Relaxed structures: Fm-3m Cu(111) on C2/c Y2SiO5(20-1)

22 cells of Cu(111) on 2 of Y2SiO5(20-1), with [2-31] along [010]; the film is strained by +2.2% and −3.4% in the plane and +0.4% along its normal. The learned potential PET-MAD placed the film on the substrate, for up to three pairs of terminations. DFT then relaxed up to 6 Å on each side of the interface, with the rest of the substrate held and the rest of the film rigid, and the same atoms of each slab alone.

The strained slab of Fm-3m Cu(111) alone (Cu132), relaxed in r2SCAN+rVV10:
132
Lattice="6.704 0 0 0 17.875 0 0 0 24" pbc="T T F"
Cu 4.162 0.408 6.865
Cu 1.724 1.22 6.865
Cu 5.99 2.033 6.865
Cu 3.552 2.845 6.865
Cu 1.114 3.658 6.865
Cu 5.38 4.47 6.865
Cu 2.943 5.283 6.865
Cu 0.505 6.095 6.865
Cu 4.771 6.908 6.865
Cu 2.333 7.72 6.865
Cu 6.599 8.533 6.865
Cu 4.162 9.345 6.865
Cu 1.724 10.158 6.865
Cu 5.99 10.97 6.865
Cu 3.552 11.783 6.865
Cu 1.114 12.595 6.865
Cu 5.38 13.408 6.865
Cu 2.943 14.22 6.865
Cu 0.505 15.033 6.865
Cu 4.771 15.845 6.865
Cu 2.333 16.658 6.865
Cu 6.599 17.47 6.865
Cu 2.728 0.202 8.911
Cu 0.29 1.014 8.911
Cu 4.556 1.827 8.911
Cu 2.118 2.639 8.911
Cu 6.384 3.452 8.911
Cu 3.947 4.264 8.911
Cu 1.509 5.077 8.911
Cu 5.775 5.889 8.911
Cu 3.337 6.702 8.911
Cu 0.899 7.514 8.911
Cu 5.165 8.327 8.911
Cu 2.728 9.139 8.911
Cu 0.29 9.952 8.911
Cu 4.556 10.764 8.911
Cu 2.118 11.577 8.911
Cu 6.384 12.389 8.911
Cu 3.947 13.202 8.911
Cu 1.509 14.014 8.911
Cu 5.775 14.827 8.911
Cu 3.337 15.639 8.911
Cu 0.899 16.452 8.911
Cu 5.165 17.264 8.911
Cu 5.556 0.809 10.963
Cu 3.118 1.622 10.963
Cu 0.68 2.434 10.963
Cu 4.946 3.247 10.963
Cu 2.509 4.059 10.963
Cu 0.071 4.872 10.963
Cu 4.337 5.684 10.963
Cu 1.899 6.497 10.963
Cu 6.165 7.309 10.963
Cu 3.727 8.122 10.963
Cu 1.29 8.934 10.963
Cu 5.556 9.747 10.963
Cu 3.118 10.559 10.963
Cu 0.68 11.372 10.963
Cu 4.946 12.184 10.963
Cu 2.509 12.997 10.963
Cu 0.071 13.809 10.963
Cu 4.337 14.622 10.963
Cu 1.899 15.434 10.963
Cu 6.165 16.247 10.963
Cu 3.727 17.059 10.963
Cu 1.29 17.872 10.963
Cu 4.127 0.605 13.022
Cu 1.689 1.418 13.022
Cu 5.956 2.23 13.022
Cu 3.518 3.043 13.022
Cu 1.08 3.855 13.022
Cu 5.346 4.668 13.022
Cu 2.908 5.48 13.022
Cu 0.47 6.293 13.022
Cu 4.737 7.105 13.022
Cu 2.299 7.918 13.022
Cu 6.565 8.73 13.022
Cu 4.127 9.543 13.022
Cu 1.689 10.355 13.022
Cu 5.956 11.168 13.022
Cu 3.518 11.98 13.022
Cu 1.08 12.793 13.022
Cu 5.346 13.605 13.022
Cu 2.908 14.418 13.022
Cu 0.47 15.23 13.022
Cu 4.737 16.043 13.022
Cu 2.299 16.855 13.022
Cu 6.565 17.668 13.022
Cu 2.694 0.385 15.059
Cu 0.256 1.197 15.059
Cu 4.523 2.01 15.059
Cu 2.085 2.822 15.059
Cu 6.351 3.635 15.059
Cu 3.913 4.447 15.059
Cu 1.475 5.26 15.059
Cu 5.742 6.072 15.059
Cu 3.304 6.885 15.059
Cu 0.866 7.697 15.059
Cu 5.132 8.509 15.059
Cu 2.694 9.322 15.059
Cu 0.256 10.134 15.059
Cu 4.523 10.947 15.059
Cu 2.085 11.759 15.059
Cu 6.351 12.572 15.059
Cu 3.913 13.384 15.059
Cu 1.475 14.197 15.059
Cu 5.742 15.01 15.059
Cu 3.304 15.822 15.059
Cu 0.866 16.634 15.059
Cu 5.132 17.447 15.059
Cu 1.261 0.159 17.09
Cu 5.527 0.971 17.09
Cu 3.09 1.784 17.09
Cu 0.652 2.596 17.09
Cu 4.918 3.409 17.09
Cu 2.48 4.221 17.09
Cu 0.042 5.034 17.09
Cu 4.308 5.846 17.09
Cu 1.871 6.659 17.09
Cu 6.137 7.471 17.09
Cu 3.699 8.284 17.09
Cu 1.261 9.096 17.09
Cu 5.527 9.909 17.09
Cu 3.09 10.721 17.09
Cu 0.652 11.534 17.09
Cu 4.918 12.346 17.09
Cu 2.48 13.159 17.09
Cu 0.042 13.971 17.09
Cu 4.308 14.784 17.09
Cu 1.871 15.596 17.09
Cu 6.137 16.409 17.09
Cu 3.699 17.221 17.09
